Relaxed point defects in CaSr2O3 (P-3m1)

Each is one defect in a periodic cell, named by the atoms that it adds and removes. Nearby atoms may have rearranged, and its site needn't be the most stable one. Unless it was free, the lattice is the bulk crystal's, which may come from another functional.

La in place of one Sr atom (Ca24LaO72Sr47, charge +1), relaxed in r2SCAN+rVV10:
144
Lattice="5.3218 9.2177 -8.7165 5.3218 9.2177 8.7165 10.6437 -6.1451 -8.7165" pbc="T T T"
Sr 14.177 4.088 -14.61
O 12.421 3.075 -13.077
O 15.964 3.149 -13.017
O 14.257 6.108 -13.02
O 17.673 6.108 -13.017
Sr 12.412 -1.029 -11.568
Sr 10.635 2.042 -11.573
Sr 14.17 2.016 -11.568
Sr 12.381 5.121 -11.568
La 15.964 5.121 -11.565
Sr 14.173 8.226 -11.568
Sr 17.757 8.229 -11.568
O 10.644 -2.047 -10.057
O 12.417 1.031 -10.057
O 10.651 4.094 -10.062
O 14.249 4.129 -10.119
O 15.966 7.103 -10.119
O 8.869 7.169 -10.059
O 12.422 7.167 -10.067
O 17.733 10.239 -10.057
Ca 10.641 0.003 -8.723
Ca 8.868 3.075 -8.718
Ca 12.4 3.065 -8.71
Ca 7.096 6.147 -8.718
Ca 10.639 6.148 -8.719
Ca 14.172 6.156 -8.699
Ca 8.871 9.216 -8.722
Ca 12.413 9.22 -8.718
Ca 15.963 9.236 -8.71
O 10.643 -4.096 -7.366
O 8.868 -1.028 -7.367
O 12.418 -1.028 -7.367
O 7.094 2.051 -7.378
O 10.648 2.05 -7.38
O 14.192 2.057 -7.39
O 8.872 5.123 -7.379
O 12.426 5.117 -7.391
O 15.966 5.121 -7.388
O 7.09 8.196 -7.367
O 10.645 8.192 -7.379
O 14.199 8.188 -7.391
O 17.731 8.189 -7.39
O 12.416 11.262 -7.379
O 15.966 11.262 -7.38
O 19.517 11.267 -7.367
Sr 7.088 -2.044 -5.875
Sr 10.644 -2.031 -5.894
Sr 8.869 1.034 -5.872
Sr 12.418 1.031 -5.87
Sr 7.098 4.1 -5.87
Sr 10.644 4.1 -5.87
Sr 14.193 4.1 -5.865
Sr 5.323 7.165 -5.874
Sr 8.875 7.167 -5.871
Sr 12.417 7.17 -5.868
Sr 15.964 7.166 -5.865
Sr 7.109 10.234 -5.892
Sr 10.647 10.238 -5.871
Sr 14.189 10.24 -5.869
Sr 17.734 10.238 -5.87
Sr 15.956 13.31 -5.872
O 5.333 -3.072 -4.364
O 7.1 -0.01 -4.363
O 10.643 -0.005 -4.36
O 5.322 3.073 -4.362
O 8.868 3.076 -4.359
O 12.418 3.072 -4.363
O 10.644 6.146 -4.363
O 14.19 6.147 -4.364
O 3.553 6.153 -4.365
O 7.089 6.156 -4.361
O 8.863 9.221 -4.357
O 12.417 9.217 -4.363
O 15.966 9.217 -4.363
O 10.63 12.291 -4.36
O 14.188 12.29 -4.359
Sr 5.314 -1.02 -2.852
Sr 3.546 2.048 -2.852
Sr 7.09 2.053 -2.852
Sr 10.644 2.058 -2.856
Sr 14.193 2.055 -2.851
Sr 8.875 5.118 -2.852
Sr 12.418 5.122 -2.852
Sr 15.964 5.121 -2.853
Sr 10.652 8.189 -2.854
Sr 14.191 8.193 -2.852
Sr 12.422 11.263 -2.852
Sr 14.184 14.341 -2.852
Sr 5.32 5.114 -2.849
Sr 7.115 8.162 -2.849
Sr 8.906 11.264 -2.849
Sr 10.648 14.344 -2.849
O 7.036 10.276 -1.4
O 1.773 1.024 -1.341
O 5.321 1.024 -1.342
O 8.875 1.019 -1.345
O 3.544 4.099 -1.342
O 7.096 4.098 -1.345
O 10.643 4.098 -1.341
O 14.19 4.096 -1.341
O 5.32 7.173 -1.346
O 8.869 7.178 -1.341
O 12.418 7.169 -1.341
O 10.635 10.238 -1.34
O 14.189 10.241 -1.341
O 8.865 13.314 -1.346
O 12.417 13.314 -1.345
O 10.64 16.389 -1.342
Ca 1.773 3.071 -0.007
Ca 5.32 3.071 -0.001
Ca 8.866 3.072 -0.002
Ca 12.414 3.074 -0.006
Ca 3.547 6.139 0
Ca 7.096 6.138 -0.001
Ca 10.645 6.144 -0.002
Ca 14.191 6.146 -0.008
Ca 5.321 9.196 0.019
Ca 8.886 9.208 0.008
Ca 12.419 9.217 -0.002
Ca 7.114 12.302 0.02
Ca 10.649 12.293 0
Ca 8.874 15.367 0
O 3.542 2.051 1.349
O 5.312 5.118 1.345
O 8.866 5.121 1.338
O 12.42 5.124 1.35
O 7.096 8.201 1.326
O 10.648 8.191 1.345
O 8.863 11.262 1.326
O 10.641 14.348 1.346
Sr 3.552 4.098 2.843
Sr 7.094 4.092 2.847
Sr 8.868 7.168 2.85
Sr 5.323 7.168 2.85
Sr 7.095 10.242 2.853
Sr 10.644 10.244 2.85
Sr 8.872 13.314 2.851
O 3.543 6.136 4.351
O 7.095 6.144 4.353
O 5.319 9.215 4.353
O 8.87 9.218 4.353
O 7.097 12.294 4.354
Sr 7.095 8.195 5.865
Ca 5.322 9.218 8.71

La in place of one Sr atom (Ca9LaO27Sr17, atomic moments summing to 0.3 μB), relaxed in HSE06:
54
Lattice="-10.6437 0 0 -5.3218 -9.2177 0 -5.3218 3.0726 8.7165" pbc="T T T"
Ca -12.426 -9.211 0.007
Ca -8.857 -9.213 0.003
Ca -7.095 -6.152 -0.001
Ca -10.642 -6.135 0.005
Ca -12.406 -3.082 0.005
Ca -8.886 -3.087 0.01
Ca -5.318 -3.09 0.009
Ca -0.001 -0.001 0
O -12.416 -7.173 1.34
O -8.877 -7.174 1.333
O -5.322 -7.174 1.343
O -7.098 -4.094 1.331
O -3.552 -4.1 1.34
O -8.87 -1.032 1.331
O -5.326 -1.029 1.335
O -1.777 -1.031 1.332
O -10.648 -4.103 1.351
Sr -14.184 -8.208 2.835
Sr -10.638 -8.201 2.847
Sr -7.102 -8.202 2.842
Sr -12.418 -5.123 2.843
Sr -8.863 -5.125 2.85
Sr -5.328 -5.113 2.832
Sr -3.547 -2.046 2.846
Sr -7.096 -2.052 2.855
Sr -10.643 -2.047 2.851
O -10.649 -6.144 4.348
O -12.413 -3.085 4.348
O -8.875 -3.079 4.347
O -17.688 -6.175 4.394
O -14.258 -6.184 4.408
O -15.96 -3.08 4.355
O -10.643 0.048 4.395
O -7.093 0.003 4.353
O -3.548 -0.002 4.357
Sr -17.749 -4.084 5.86
Sr -14.177 -4.08 5.865
Sr -10.635 -4.096 5.864
Sr -15.97 -1.03 5.853
Sr -12.427 -1.05 5.853
Sr -8.855 -1.043 5.857
Sr -14.21 2.048 5.853
La -10.642 2.044 5.859
Sr -7.074 2.042 5.865
O -15.957 -5.172 7.327
O -8.91 1.048 7.33
O -12.351 1.053 7.312
O -19.51 -5.127 7.372
O -12.409 -5.123 7.369
O -17.726 -2.048 7.379
O -14.194 -2.044 7.374
O -10.64 -2.047 7.371
O -15.956 1.016 7.373
Ca -8.868 -3.076 8.709
